Relaxed crystal structures

Tl3AsO4 (P63), relaxed in r2SCAN:
{"group": "P6_3", "cell": {"a": 8.738, "c": 5.205}, "sites": [["Tl", "6c", 0.3624, 0.2733, 0.48], ["As", "2b", "1/3", "2/3", 0.495], ["O", "2b", "1/3", "2/3", 0.8247], ["O", "6c", 0.4745, 0.5994, 0.3945]]}

Tl3PO4 (P63), relaxed in r2SCAN:
{"group": "P6_3", "cell": {"a": 8.524, "c": 5.089}, "sites": [["Tl", "6c", 0.3593, 0.269, 0.478], ["P", "2b", "1/3", "2/3", 0.4912], ["O", "2b", "1/3", "2/3", 0.7988], ["O", "6c", 0.4628, 0.601, 0.3954]]}

Mg3ZnO4 (Cmmm), relaxed in r2SCAN:
{"group": "Cmmm", "cell": {"a": 8.442, "b": 5.965, "c": 2.987}, "sites": [["Zn", "2a", 0, 0, 0], ["Mg", "2b", 0.5, 0, 0], ["Mg", "4f", 0.25, 0.25, 0.5], ["O", "4g", 0.2527, 0, 0], ["O", "4j", 0, 0.2547, 0.5]]}

Y3O4Cl (P4/mmm), relaxed in r2SCAN:
{"group": "P4/mmm", "cell": {"a": 3.887, "c": 8.882}, "sites": [["Y", "1a", 0, 0, 0], ["Y", "2h", 0.5, 0.5, 0.2583], ["O", "4i", 0, 0.5, 0.1553], ["Cl", "1b", 0, 0, 0.5]]}

Tl3PO4 (Imm2), relaxed in r2SCAN:
{"group": "Imm2", "cell": {"a": 5.64, "b": 8.088, "c": 6.444}, "sites": [["P", "2a", 0, 0, 0], ["O", "4c", 0.2279, 0, 0.1369], ["O", "4d", 0, 0.1584, 0.8659], ["Tl", "2b", 0, 0.5, 0.9612], ["Tl", "4d", 0, 0.2574, 0.4842]]}

As3O4I (P2/c), relaxed in r2SCAN:
{"group": "P2/c", "cell": {"a": 9.419, "b": 5.474, "c": 5.399, "beta": 95.52}, "sites": [["As", "2e", 0, 0.1291, 0.25], ["As", "4g", 0.2665, 0.6606, 0.1985], ["O", "4g", 0.1149, 0.9101, 0.1098], ["O", "4g", 0.1788, 0.5271, 0.4492], ["I", "2f", 0.5, 0.247, 0.25]]}
